Relaxed structures from a DFT study of interstitial H in amorphous Ga2O3

They can include metastable forms and reference structures, such as a clean host or a free molecule. Learned potentials proposed many of the starting structures, and made any amorphous part.

A periodic cell (Ga72HO108, charge -1), relaxed in r2SCAN:
181
Lattice="12.8654 0 0 0 12.8654 0 0 0 12.8654" pbc="T T T"
Ga 8.815 3.406 0.087
O 7.544 4.775 0.078
Ga 10.643 6.193 0.145
O 2.225 9.56 0.054
O 12.753 12.053 0.123
O 4.998 11.249 0.154
O 6.417 7.146 0.27
Ga 5.816 4.255 0.42
O 3.275 0.935 0.512
O 1.736 6.283 0.543
Ga 6.821 11.209 0.496
O 12.249 9.244 0.618
Ga 6.949 1.351 0.797
Ga 1.782 2.03 0.911
O 2.512 3.791 1.019
Ga 7.895 6.513 1.042
Ga 2.153 8.025 1.032
Ga 5.227 8.236 1.105
Ga 11.435 11.128 1.148
O 9.826 10.072 1.162
O 12.719 4.117 1.302
Ga 4.262 12.44 1.362
O 8.279 2.379 1.534
Ga 11.401 1.417 1.727
O 11.012 6.27 1.928
O 3.709 7.654 1.923
O 10.58 12.659 1.916
O 5.8 0.521 2.02
O 0.373 1.453 2.034
Ga 1.469 5.116 1.962
O 5.974 9.499 2.135
O 5.459 4.016 2.232
O 7.612 11.417 2.208
Ga 12.267 8.847 2.452
O 8.346 5.565 2.563
O 8.345 8.041 2.587
Ga 8.556 9.864 2.552
O 10.667 2.813 2.68
Ga 11.57 4.582 2.729
O 1.16 8.29 2.658
O 12.277 10.702 2.821
O 3.657 11.51 2.8
O 2.688 2.216 3.065
Ga 3.814 3.662 3.06
O 5.883 6.622 3.08
O 3.009 5.343 3.231
Ga 6.791 4.85 3.361
O 0.369 5.25 3.449
Ga 9.92 6.803 3.401
Ga 6.754 12.688 3.509
Ga 9.023 2.45 3.573
Ga 4.121 6.875 3.62
Ga 9.851 12.291 3.618
Ga 1.08 1.705 3.737
O 8.483 0.627 3.798
O 11.147 8.261 3.772
Ga 5.312 9.82 3.801
O 7.413 3.212 4.017
O 9.471 10.539 4.022
O 10.518 5.141 4.162
Ga 7.278 7.364 4.155
Ga 1.983 8.855 4.233
O 3.833 8.79 4.266
Ga 2.715 11.899 4.255
O 1.164 12.864 4.343
Ga 12.681 11.483 4.474
O 11.327 0.028 4.556
O 6.009 11.325 4.573
O 4.606 3.576 4.817
O 1.523 10.508 4.804
O 5.843 0.827 4.909
O 12.836 2.519 4.938
O 6.478 8.792 4.937
O 9.037 7.538 4.96
O 7.039 5.68 5.081
Ga 0.91 5.919 5.057
Ga 6.149 2.545 5.197
O 9.976 2.698 5.32
Ga 10.301 9.282 5.253
O 1.695 7.522 5.447
O 4.139 6.488 5.513
Ga 11.353 1.531 5.662
O 11.782 10.399 5.77
O 1.908 4.516 5.875
Ga 10.768 4.482 5.854
O 3.573 12.125 5.871
Ga 3.767 4.756 5.965
O 12.3 5.875 6.132
Ga 5.444 12.268 6.162
Ga 0.739 3.254 6.523
Ga 7.611 4.885 6.613
Ga 7.054 9.202 6.627
O 8.939 9.612 6.638
O 6.796 3.232 6.731
Ga 3.407 7.721 6.743
O 9.403 5.306 6.83
Ga 9.222 7.159 6.792
O 10.842 8.005 6.918
O 11.853 3.524 7.098
Ga 2.503 11.277 7.141
O 1.546 1.739 7.155
O 3.005 9.507 7.193
O 8.78 12.272 7.225
O 11.636 0.69 7.311
O 6.06 10.587 7.335
O 7.562 7.604 7.468
Ga 12.42 10.352 7.5
Ga 12.29 7.032 7.58
O 6.12 0.199 7.68
O 4.248 4.674 7.704
O 0.806 11.721 7.681
O 5.018 8.127 7.816
O 0.281 8.703 7.973
Ga 10.135 0.036 8.14
O 2.411 6.892 8.162
Ga 5.803 3.702 8.304
O 6.869 5.256 8.271
Ga 7.389 11.794 8.318
O 4.638 2.209 8.449
Ga 2.866 2.287 8.351
Ga 9.523 9.453 8.439
O 3.659 11.668 8.543
Ga 0.294 0.749 8.552
Ga 4.452 9.828 8.612
O 10.914 10.833 8.626
Ga 6.158 6.913 8.701
O 2.074 3.831 8.968
Ga 11.656 3.924 8.959
O 12.331 5.752 8.978
H 9.751 8.098 9.145
Ga 3.159 5.447 9.157
Ga 1.738 8.38 9.154
Ga 5.971 1.066 9.348
O 8.058 10.247 9.27
O 12.673 2.419 9.424
O 6.937 2.695 9.458
O 9.938 4.017 9.454
O 2.046 1.052 9.577
O 9.667 1.06 9.564
Ga 8.777 2.716 9.787
O 4.813 6.076 9.869
O 3.096 9.283 9.892
O 7.308 12.733 9.976
Ga 3.213 12.555 10.056
O 12.374 12.731 10.074
O 6.72 7.708 10.341
O 5.317 10.322 10.275
Ga 1.301 2.881 10.541
O 0.666 7.836 10.516
Ga 6.929 9.528 10.543
Ga 11.308 11.113 10.498
O 4.665 0.665 10.684
Ga 0.326 6.032 10.689
O 2.217 5.737 10.786
O 0.042 10.251 10.916
Ga 8.718 0.287 11.19
O 0.056 4.24 11.201
O 10.527 9.396 11.173
O 3.046 3.17 11.394
Ga 5.371 6.882 11.477
O 2.703 11.563 11.478
O 8.584 2.199 11.591
Ga 12.225 8.611 11.636
Ga 3.836 9.976 11.567
O 10.317 12.22 11.638
Ga 12.144 0.573 11.769
O 11.896 6.772 11.905
Ga 4.167 1.851 11.978
O 0.771 1.862 12.138
O 4.48 8.372 12.236
Ga 1.147 10.884 12.229
Ga 2.843 4.92 12.313
O 7.613 9.875 12.255
O 4.624 5.362 12.483
Ga 9.32 9.158 12.51
Ga 12.013 3.501 12.588
O 5.735 2.475 12.727
O 10.342 4.398 12.717
O 7.562 12.794 12.688
O 11.173 1.831 12.789
O 9.199 7.317 12.829

A periodic cell (Ga72HO108, charge -1), relaxed in HSE06:
181
Lattice="12.8654 0 0 0 12.8654 0 0 0 12.8654" pbc="T T T"
O 2.21 9.537 0.039
Ga 8.799 3.417 0.082
O 7.535 4.783 0.104
Ga 10.63 6.199 0.145
O 12.753 12.043 0.113
O 5.012 11.271 0.16
O 6.399 7.14 0.281
Ga 5.81 4.256 0.435
O 3.285 0.942 0.514
Ga 6.825 11.22 0.491
O 1.738 6.277 0.557
O 12.239 9.242 0.622
Ga 6.952 1.352 0.805
Ga 1.781 2.027 0.883
O 2.491 3.785 1.017
Ga 2.147 8.019 1.041
Ga 7.885 6.533 1.054
Ga 5.212 8.24 1.103
O 9.829 10.093 1.152
Ga 11.446 11.132 1.153
O 12.706 4.119 1.302
Ga 4.271 12.447 1.367
O 8.277 2.387 1.527
Ga 11.414 1.429 1.722
O 10.993 6.258 1.927
O 3.703 7.644 1.921
O 10.61 12.667 1.928
O 5.812 0.521 2.029
O 0.386 1.467 2.024
Ga 1.469 5.105 1.965
O 5.946 9.5 2.132
O 5.458 4.021 2.245
O 7.604 11.402 2.208
Ga 12.272 8.854 2.454
O 8.334 5.597 2.58
O 8.339 8.062 2.588
Ga 8.579 9.875 2.55
O 10.667 2.812 2.679
Ga 11.569 4.585 2.729
O 1.16 8.302 2.66
O 12.279 10.702 2.823
O 3.633 11.535 2.791
O 2.701 2.224 3.089
Ga 3.82 3.662 3.084
O 5.88 6.622 3.09
O 3.013 5.337 3.232
Ga 6.792 4.855 3.369
O 0.372 5.247 3.448
Ga 9.92 6.799 3.404
Ga 6.76 12.68 3.511
Ga 9.028 2.445 3.576
Ga 4.12 6.87 3.622
Ga 9.869 12.297 3.621
Ga 1.095 1.696 3.726
O 8.494 0.621 3.783
O 11.136 8.266 3.755
Ga 5.32 9.805 3.804
O 7.421 3.216 4.016
O 9.486 10.547 4.019
Ga 7.282 7.366 4.147
O 10.528 5.143 4.164
Ga 1.99 8.852 4.237
O 3.835 8.781 4.253
Ga 2.715 11.899 4.258
O 1.164 12.857 4.331
Ga 12.689 11.476 4.476
O 11.333 0.016 4.576
O 5.987 11.328 4.563
O 4.615 3.578 4.833
O 1.529 10.506 4.795
O 5.879 0.824 4.923
O 12.851 2.499 4.933
O 6.489 8.793 4.936
O 9.039 7.54 4.955
O 7.041 5.686 5.081
Ga 0.91 5.915 5.058
Ga 6.159 2.546 5.197
Ga 10.308 9.28 5.248
O 9.99 2.692 5.313
O 1.698 7.515 5.437
O 4.127 6.486 5.518
Ga 11.366 1.53 5.66
O 11.793 10.384 5.767
O 1.908 4.514 5.877
Ga 10.763 4.482 5.854
O 3.57 12.128 5.873
Ga 3.765 4.757 5.973
O 12.307 5.872 6.136
Ga 5.443 12.264 6.16
Ga 0.742 3.246 6.508
Ga 7.606 4.899 6.614
Ga 7.063 9.203 6.623
O 8.947 9.606 6.632
O 6.802 3.243 6.726
O 9.396 5.314 6.818
Ga 9.22 7.168 6.788
Ga 3.407 7.715 6.753
O 10.843 7.995 6.915
O 11.861 3.527 7.083
Ga 2.507 11.272 7.143
O 1.548 1.75 7.167
O 3.023 9.508 7.172
O 11.635 0.703 7.316
O 6.067 10.582 7.327
O 8.784 12.256 7.251
O 7.565 7.611 7.472
Ga 12.424 10.343 7.499
Ga 12.283 7.026 7.58
O 6.11 0.183 7.687
O 4.242 4.668 7.71
O 0.808 11.711 7.667
O 5.013 8.12 7.827
O 0.281 8.693 7.97
Ga 10.136 0.049 8.141
O 2.415 6.888 8.169
Ga 5.802 3.7 8.293
O 6.854 5.263 8.262
Ga 7.382 11.792 8.326
O 4.641 2.208 8.436
Ga 2.869 2.286 8.363
Ga 9.516 9.473 8.436
O 3.652 11.652 8.55
Ga 0.297 0.758 8.554
Ga 4.445 9.818 8.604
O 10.922 10.83 8.626
Ga 6.156 6.916 8.711
Ga 11.658 3.921 8.942
O 2.095 3.824 8.994
O 12.331 5.745 8.978
H 9.746 8.109 9.132
Ga 3.16 5.447 9.169
Ga 1.724 8.36 9.16
Ga 5.971 1.071 9.341
O 8.044 10.243 9.272
O 12.685 2.432 9.415
O 6.938 2.698 9.447
O 9.942 4.009 9.432
O 2.049 1.041 9.569
O 9.651 1.068 9.554
Ga 8.774 2.723 9.781
O 4.809 6.077 9.878
O 3.079 9.276 9.875
O 7.306 12.743 9.977
Ga 3.216 12.55 10.058
O 12.372 12.738 10.068
O 6.717 7.702 10.349
O 5.305 10.296 10.27
Ga 1.301 2.885 10.547
O 0.646 7.829 10.515
Ga 6.922 9.521 10.546
Ga 11.311 11.116 10.495
O 4.657 0.681 10.673
Ga 0.314 6.026 10.692
O 2.205 5.732 10.794
O 0.035 10.249 10.922
Ga 8.718 0.299 11.186
O 0.057 4.235 11.215
O 10.525 9.399 11.177
O 3.039 3.164 11.414
Ga 5.369 6.877 11.484
Ga 3.817 9.951 11.541
O 2.706 11.545 11.471
O 8.59 2.213 11.584
Ga 12.215 8.61 11.64
O 10.319 12.232 11.617
Ga 12.154 0.572 11.766
O 11.886 6.772 11.909
Ga 4.174 1.853 11.981
O 0.783 1.838 12.12
O 4.48 8.371 12.232
Ga 1.149 10.875 12.224
Ga 2.838 4.919 12.319
O 7.613 9.881 12.252
O 4.621 5.35 12.483
Ga 9.318 9.169 12.51
Ga 11.992 3.518 12.59
O 5.736 2.477 12.741
O 10.326 4.406 12.712
O 7.575 12.804 12.693
O 11.194 1.836 12.786
O 9.193 7.33 12.844

A periodic cell (Ga72HO108, charge -1), relaxed in r2SCAN:
181
Lattice="12.8654 0 0 0 12.8654 0 0 0 12.8654" pbc="T T T"
O 9.207 7.261 0
O 7.579 4.818 0.111
O 4.981 11.245 0.13
O 12.85 12.071 0.135
Ga 8.863 3.468 0.16
Ga 10.676 6.193 0.169
O 6.447 7.223 0.267
Ga 5.853 4.277 0.423
O 12.042 9.375 0.411
Ga 6.81 11.231 0.402
O 3.394 0.974 0.531
O 1.742 6.27 0.577
Ga 11.148 11.295 0.713
Ga 7.015 1.39 0.775
Ga 2.126 8.037 0.955
O 9.678 10.065 1.043
Ga 1.955 2.076 1.098
O 2.647 3.86 1.116
Ga 7.88 6.555 1.109
Ga 5.212 8.223 1.146
Ga 4.341 12.465 1.359
O 12.84 4.061 1.471
O 8.322 2.403 1.582
Ga 11.448 1.425 1.729
O 10.484 12.744 1.786
O 5.85 0.582 2.005
O 10.995 6.144 1.954
O 3.641 7.74 1.954
O 0.412 1.399 2.059
Ga 1.499 5.183 2.069
O 7.559 11.448 2.123
O 5.485 4.01 2.232
O 5.979 9.495 2.159
Ga 12.159 9.043 2.265
O 1.051 8.411 2.493
Ga 8.432 9.858 2.462
O 8.335 5.541 2.595
O 8.282 8.038 2.551
O 10.695 2.792 2.701
O 12.114 10.841 2.667
Ga 11.636 4.537 2.826
O 3.784 11.54 2.828
O 2.658 2.231 3.048
Ga 3.814 3.697 3.002
O 5.857 6.65 3.017
O 3.034 5.374 3.271
Ga 6.78 4.831 3.372
Ga 9.924 6.706 3.395
Ga 9.893 12.288 3.496
Ga 6.773 12.695 3.481
Ga 9.01 2.414 3.55
O 0.362 5.387 3.552
Ga 4.128 6.899 3.644
O 11.081 8.292 3.588
O 8.504 0.595 3.79
Ga 1.05 1.708 3.77
Ga 5.309 9.852 3.807
O 9.379 10.579 3.914
O 7.414 3.201 4.031
Ga 1.978 8.868 4.038
Ga 7.263 7.331 4.142
O 10.582 5.077 4.228
O 3.83 8.807 4.285
Ga 12.749 11.505 4.281
Ga 2.786 11.928 4.251
O 1.23 0.029 4.401
O 11.351 0.025 4.493
O 1.573 10.528 4.594
O 6.103 11.312 4.586
O 4.513 3.551 4.808
O 5.824 0.829 4.876
O 8.982 7.259 4.878
O 12.796 2.517 4.963
O 6.423 8.738 4.952
Ga 10.373 9.395 4.974
O 6.822 5.653 5.084
Ga 6.099 2.556 5.173
Ga 0.672 6.102 5.217
O 1.699 7.612 5.346
O 9.942 2.608 5.351
O 4.122 6.496 5.542
O 11.924 10.336 5.527
Ga 11.33 1.445 5.691
Ga 10.563 4.373 5.898
Ga 3.671 4.767 5.941
O 3.651 12.105 5.873
O 1.767 4.684 5.959
Ga 5.539 12.272 6.152
O 12.039 6.274 6.252
Ga 0.672 3.322 6.504
O 9.523 9.081 6.522
Ga 7.514 4.935 6.605
Ga 3.269 7.756 6.63
O 6.806 3.207 6.695
O 9.289 5.313 6.804
Ga 9.259 7.254 6.769
Ga 6.522 8.859 6.757
O 11.832 3.698 7.124
Ga 2.541 11.326 7.144
O 1.529 1.877 7.22
O 3.032 9.532 7.183
Ga 12.562 10.191 7.244
O 11.666 0.842 7.426
O 6.096 10.53 7.389
O 9.199 11.907 7.398
O 7.525 7.505 7.468
O 6.437 0.114 7.601
O 0.812 11.622 7.578
O 4.162 4.477 7.68
H 10.28 10.759 7.739
O 5.048 8.116 7.789
O 0.295 8.548 7.824
Ga 12.107 6.964 7.953
O 2.467 6.888 8.124
O 4.696 1.993 8.288
Ga 2.962 2.429 8.32
Ga 5.797 3.543 8.253
O 6.781 5.154 8.296
O 10.988 10.219 8.26
Ga 7.609 11.58 8.261
O 10.336 7.379 8.387
Ga 10.302 0.011 8.49
Ga 0.334 0.987 8.627
Ga 4.405 9.851 8.63
O 3.683 11.71 8.555
Ga 6.173 6.826 8.756
Ga 11.59 3.941 9.008
Ga 9.777 8.995 9.045
O 2.127 3.894 9.07
Ga 1.717 8.344 9.081
Ga 3.18 5.479 9.177
O 12.478 5.599 9.157
O 8.157 9.874 9.182
Ga 6.081 0.884 9.302
O 6.891 2.595 9.495
O 9.881 4.08 9.512
O 2.151 1.207 9.584
O 12.688 2.561 9.59
O 9.533 1.182 9.671
Ga 8.699 2.81 9.917
O 4.805 6.093 9.877
O 3.046 9.259 9.862
O 7.399 12.478 9.949
Ga 3.216 12.629 10.06
Ga 11.355 11.624 10.237
O 12.815 0.022 10.257
O 5.289 10.265 10.267
O 6.735 7.649 10.368
O 0.511 7.87 10.36
Ga 6.903 9.484 10.494
Ga 1.449 2.975 10.619
O 4.737 0.651 10.676
O 2.314 5.905 10.841
Ga 0.424 6.06 10.825
O 12.622 10.331 10.814
O 10.259 8.976 10.896
Ga 8.776 0.251 11.218
O 3.223 3.278 11.405
O 2.647 11.547 11.402
O 0.372 4.313 11.508
Ga 5.364 6.901 11.511
Ga 12.071 8.644 11.48
Ga 3.77 9.954 11.552
O 8.557 2.235 11.714
O 10.323 12.045 11.832
Ga 12.641 0.716 11.93
Ga 4.255 1.877 11.96
O 11.983 6.81 12.006
Ga 1.035 10.849 12.06
O 7.565 9.871 12.183
O 1.101 1.946 12.256
O 4.439 8.373 12.266
Ga 2.878 4.969 12.36
Ga 9.229 9.068 12.434
O 4.664 5.427 12.545
O 7.545 12.821 12.633
O 5.805 2.514 12.72
Ga 12.127 3.564 12.71
O 10.433 4.387 12.72
O 2.105 9.5 12.739
O 11.398 1.847 12.769

A periodic cell (Ga72HO108, charge -1), relaxed in HSE06:
181
Lattice="12.8654 0 0 0 12.8654 0 0 0 12.8654" pbc="T T T"
O 9.2 7.27 0.016
Ga 8.85 3.475 0.145
O 7.573 4.824 0.135
O 4.992 11.272 0.127
O 12.853 12.074 0.128
Ga 10.661 6.193 0.173
O 6.43 7.221 0.276
Ga 5.85 4.277 0.434
O 12.052 9.389 0.417
Ga 6.809 11.234 0.404
O 3.404 0.99 0.535
O 1.736 6.273 0.582
Ga 11.145 11.309 0.695
Ga 7.02 1.388 0.774
Ga 2.12 8.038 0.963
O 9.69 10.073 1.029
Ga 1.963 2.087 1.097
O 2.64 3.87 1.118
Ga 7.866 6.579 1.124
Ga 5.195 8.237 1.135
Ga 4.347 12.476 1.357
O 12.834 4.062 1.472
O 8.327 2.405 1.568
Ga 11.459 1.435 1.726
O 10.514 12.746 1.797
O 3.638 7.72 1.94
O 5.867 0.574 2.004
O 10.976 6.122 1.955
O 0.419 1.414 2.056
Ga 1.5 5.183 2.067
O 5.938 9.51 2.147
O 7.556 11.43 2.124
O 5.481 4.017 2.241
Ga 12.168 9.06 2.268
O 8.258 8.064 2.549
O 1.056 8.427 2.5
Ga 8.468 9.868 2.457
O 8.323 5.571 2.608
O 10.696 2.788 2.705
O 12.125 10.846 2.683
Ga 11.64 4.536 2.829
O 3.759 11.576 2.815
Ga 3.814 3.704 3.015
O 5.856 6.648 3.026
O 2.651 2.25 3.05
O 3.033 5.375 3.271
Ga 6.779 4.837 3.377
Ga 9.928 6.687 3.404
Ga 9.01 2.406 3.539
O 0.366 5.388 3.55
Ga 9.918 12.295 3.502
Ga 6.783 12.684 3.477
Ga 4.128 6.898 3.638
O 11.068 8.292 3.561
O 8.515 0.588 3.77
Ga 1.053 1.704 3.766
Ga 5.322 9.834 3.811
O 9.403 10.588 3.904
O 7.424 3.206 4.022
Ga 1.985 8.874 4.046
Ga 7.265 7.332 4.135
O 10.599 5.07 4.237
O 3.833 8.798 4.257
Ga 12.763 11.499 4.293
Ga 2.789 11.937 4.251
O 1.231 0.028 4.391
O 11.357 0.01 4.522
O 1.589 10.533 4.595
O 6.08 11.317 4.582
O 4.514 3.55 4.814
O 5.853 0.835 4.873
O 8.975 7.236 4.868
O 12.804 2.5 4.971
O 6.428 8.734 4.956
Ga 10.393 9.396 4.954
O 6.815 5.652 5.086
Ga 6.109 2.565 5.163
Ga 0.681 6.102 5.215
O 9.949 2.592 5.349
O 1.701 7.615 5.347
O 4.105 6.496 5.538
O 11.948 10.307 5.52
Ga 11.338 1.437 5.702
Ga 10.543 4.349 5.897
Ga 3.675 4.768 5.947
O 3.646 12.123 5.874
O 1.77 4.679 5.955
Ga 5.528 12.291 6.137
O 12.059 6.287 6.252
Ga 0.669 3.326 6.499
O 9.53 9.07 6.481
Ga 7.508 4.95 6.609
Ga 3.264 7.747 6.638
O 6.803 3.22 6.685
O 9.285 5.314 6.792
Ga 9.257 7.259 6.758
Ga 6.518 8.844 6.761
O 11.834 3.713 7.119
O 3.082 9.533 7.148
Ga 2.548 11.31 7.137
O 1.512 1.891 7.241
Ga 12.565 10.167 7.244
O 11.659 0.847 7.442
O 6.104 10.507 7.406
O 9.175 11.911 7.401
O 7.53 7.499 7.466
O 6.409 0.093 7.603
O 0.819 11.582 7.553
O 4.168 4.491 7.681
H 10.278 10.719 7.712
O 5.057 8.099 7.796
Ga 12.099 6.962 7.948
O 0.296 8.537 7.854
O 2.472 6.887 8.136
Ga 5.795 3.543 8.241
O 10.977 10.195 8.231
O 4.688 2.003 8.282
Ga 2.953 2.412 8.336
O 6.774 5.155 8.296
Ga 7.594 11.572 8.264
O 10.332 7.39 8.375
Ga 10.293 12.85 8.489
Ga 0.314 1.024 8.645
Ga 4.416 9.847 8.613
O 3.673 11.699 8.556
Ga 6.174 6.822 8.766
Ga 11.587 3.956 9.002
O 2.15 3.887 9.084
Ga 1.711 8.32 9.105
Ga 9.78 8.993 9.064
Ga 3.188 5.476 9.184
O 12.465 5.614 9.17
O 8.163 9.867 9.2
Ga 6.074 0.885 9.294
O 6.893 2.587 9.472
O 9.876 4.058 9.492
O 2.142 1.199 9.588
O 12.693 2.592 9.594
O 9.524 1.162 9.67
O 3.041 9.261 9.835
Ga 8.698 2.792 9.902
O 4.805 6.094 9.887
O 7.387 12.481 9.943
Ga 3.212 12.622 10.057
O 12.794 0.048 10.261
O 5.283 10.243 10.261
Ga 11.358 11.632 10.253
O 6.735 7.642 10.375
O 0.524 7.873 10.401
Ga 6.899 9.475 10.498
Ga 1.452 2.993 10.631
O 4.722 0.667 10.662
O 2.304 5.891 10.843
Ga 0.416 6.062 10.841
O 12.619 10.337 10.826
O 10.264 8.97 10.907
Ga 8.769 0.247 11.212
O 3.222 3.281 11.42
O 2.644 11.532 11.392
O 0.361 4.316 11.515
Ga 5.365 6.897 11.516
Ga 12.073 8.649 11.497
Ga 3.754 9.934 11.521
O 8.555 2.242 11.701
O 10.321 12.049 11.838
Ga 12.659 0.726 11.939
Ga 4.259 1.882 11.961
O 11.968 6.814 12.016
Ga 1.037 10.843 12.068
O 7.564 9.872 12.183
O 1.114 1.95 12.257
O 4.44 8.376 12.253
Ga 2.882 4.975 12.367
Ga 9.222 9.069 12.433
O 4.667 5.419 12.541
O 7.557 12.821 12.637
O 5.807 2.514 12.729
Ga 12.116 3.576 12.715
O 10.423 4.389 12.716
O 2.1 9.487 12.731
O 11.415 1.854 12.772

A periodic cell (Ga72HO108, charge -1), relaxed in r2SCAN:
181
Lattice="12.8654 0 0 0 12.8654 0 0 0 12.8654" pbc="T T T"
Ga 10.778 6.157 0.134
O 5 11.231 0.117
O 6.484 7.002 0.236
Ga 5.89 4.186 0.293
O 0.365 12.125 0.386
O 3.342 0.949 0.506
O 12.224 9.325 0.507
Ga 6.797 11.069 0.525
O 1.772 6.262 0.585
Ga 7.025 1.285 0.69
Ga 8.009 6.246 0.751
Ga 1.861 2.021 1.037
Ga 2.204 8.006 1.001
Ga 11.461 11.252 0.965
O 2.567 3.82 1.115
O 9.837 10.029 1.137
O 8.412 2.295 1.227
Ga 5.359 8.068 1.183
Ga 4.313 12.446 1.318
O 12.741 4.184 1.432
Ga 11.331 1.501 1.773
O 5.866 0.523 1.934
O 11 6.268 1.936
O 3.736 7.684 1.932
O 10.597 12.719 1.957
O 0.318 1.563 2.079
O 5.478 4.084 2.119
Ga 1.442 5.184 2.068
O 6.028 9.52 2.055
O 7.645 11.445 2.185
Ga 12.266 8.965 2.337
O 8.357 5.572 2.409
Ga 8.627 9.916 2.542
O 1.158 8.369 2.563
O 8.425 8.104 2.685
O 10.625 2.889 2.754
Ga 11.554 4.638 2.816
O 12.225 10.785 2.756
O 3.796 11.513 2.815
Ga 3.783 3.716 2.888
O 2.678 2.201 3.042
O 5.89 6.747 3.014
Ga 6.807 4.946 3.221
O 3.002 5.383 3.249
Ga 9.93 6.898 3.378
Ga 6.81 12.743 3.442
O 0.311 5.396 3.579
Ga 4.129 6.914 3.628
Ga 9.906 12.371 3.631
Ga 9.072 2.528 3.749
O 11.207 8.324 3.703
Ga 5.298 9.928 3.7
O 8.511 0.695 3.822
Ga 1.042 1.758 3.759
O 7.402 3.261 3.845
Ga 7.34 7.46 4.136
Ga 2.003 8.91 4.119
O 9.445 10.639 4.061
O 10.476 5.224 4.214
O 3.854 8.862 4.237
Ga 2.739 11.941 4.197
O 1.195 0.041 4.304
Ga 12.715 11.54 4.39
O 6.07 11.386 4.547
O 11.344 0.093 4.638
O 5.789 0.94 4.735
O 4.53 3.652 4.702
O 1.565 10.555 4.705
O 6.431 8.836 4.909
O 12.809 2.551 4.978
Ga 6.094 2.667 5.026
O 7.081 5.753 4.953
O 9.147 7.624 5.028
Ga 10.37 9.373 5.109
Ga 0.664 6.125 5.234
O 9.953 2.765 5.433
O 1.722 7.606 5.372
O 4.148 6.529 5.503
O 11.877 10.42 5.663
Ga 11.336 1.578 5.781
O 3.584 12.178 5.827
Ga 10.694 4.654 5.941
Ga 3.654 4.8 5.874
O 1.764 4.702 5.951
Ga 5.432 12.44 5.996
O 12.043 6.27 6.325
Ga 0.701 3.331 6.528
Ga 7.59 5.007 6.538
O 6.799 3.308 6.556
Ga 3.263 7.738 6.661
Ga 6.395 8.852 6.714
O 9.331 5.47 6.846
O 9.632 9.344 6.833
Ga 9.264 7.4 6.928
O 11.835 3.673 7.089
Ga 2.526 11.343 7.118
H 9.459 11.308 7.075
O 1.45 1.817 7.199
O 3.006 9.544 7.201
O 8.9 12.084 7.268
Ga 12.482 10.38 7.41
O 6.308 0.113 7.478
O 11.489 0.789 7.479
O 7.5 7.611 7.46
O 5.993 10.464 7.465
O 4.163 4.609 7.617
O 0.826 11.788 7.609
O 4.982 8.059 7.745
O 0.297 8.675 7.735
O 4.601 2.053 8.081
Ga 5.739 3.638 8.111
O 2.4 6.897 8.118
Ga 12.147 7.071 8.066
O 6.791 5.212 8.185
Ga 9.763 0.621 8.34
Ga 2.854 2.324 8.32
Ga 7.363 11.546 8.284
O 10.386 7.56 8.479
O 3.663 11.704 8.547
Ga 0.221 0.84 8.621
Ga 6.152 6.83 8.726
Ga 4.397 9.863 8.653
O 11.214 10.589 8.716
Ga 9.87 9.331 8.86
O 2.13 3.849 9.049
Ga 11.56 3.911 8.974
Ga 1.701 8.423 9.036
Ga 5.897 1.003 9.123
Ga 3.144 5.475 9.143
O 12.435 5.554 9.124
O 8.159 9.997 9.235
O 6.796 2.656 9.326
Ga 8.712 2.589 9.354
O 9.84 3.998 9.442
O 12.646 2.515 9.523
O 2.049 1.13 9.588
O 4.792 6.069 9.831
O 7.177 12.64 9.804
O 3.074 9.216 9.889
O 9.836 12.442 9.929
O 0.358 7.809 10.123
Ga 3.159 12.582 10.058
O 12.586 12.836 10.229
O 6.748 7.597 10.343
O 5.346 10.22 10.279
Ga 11.374 11.388 10.441
Ga 6.958 9.411 10.535
O 4.636 0.732 10.554
Ga 1.351 2.887 10.596
O 2.297 5.915 10.818
Ga 0.414 6.03 10.761
O 0.041 10.283 10.941
O 10.39 9.251 10.954
Ga 8.524 0.15 11.077
O 8.715 2.026 11.22
O 3.093 3.209 11.431
O 2.764 11.514 11.442
O 0.375 4.296 11.478
Ga 5.354 6.829 11.473
Ga 12.171 8.666 11.501
Ga 3.873 9.917 11.598
Ga 4.197 1.85 11.93
Ga 12.407 0.501 12.028
O 12.094 6.84 12.019
O 7.627 9.792 12.241
Ga 1.203 10.855 12.24
O 10.92 11.998 12.187
O 0.877 1.904 12.25
Ga 2.824 4.931 12.336
O 4.591 8.337 12.282
O 4.645 5.31 12.444
Ga 9.357 9.109 12.487
O 5.8 2.409 12.633
Ga 8.963 3.244 12.609
O 10.457 4.372 12.609
O 7.555 12.652 12.599
Ga 12.162 3.481 12.682
O 7.63 4.62 12.677
O 11.257 1.854 12.82
O 9.301 7.245 12.754
O 2.276 9.467 12.811
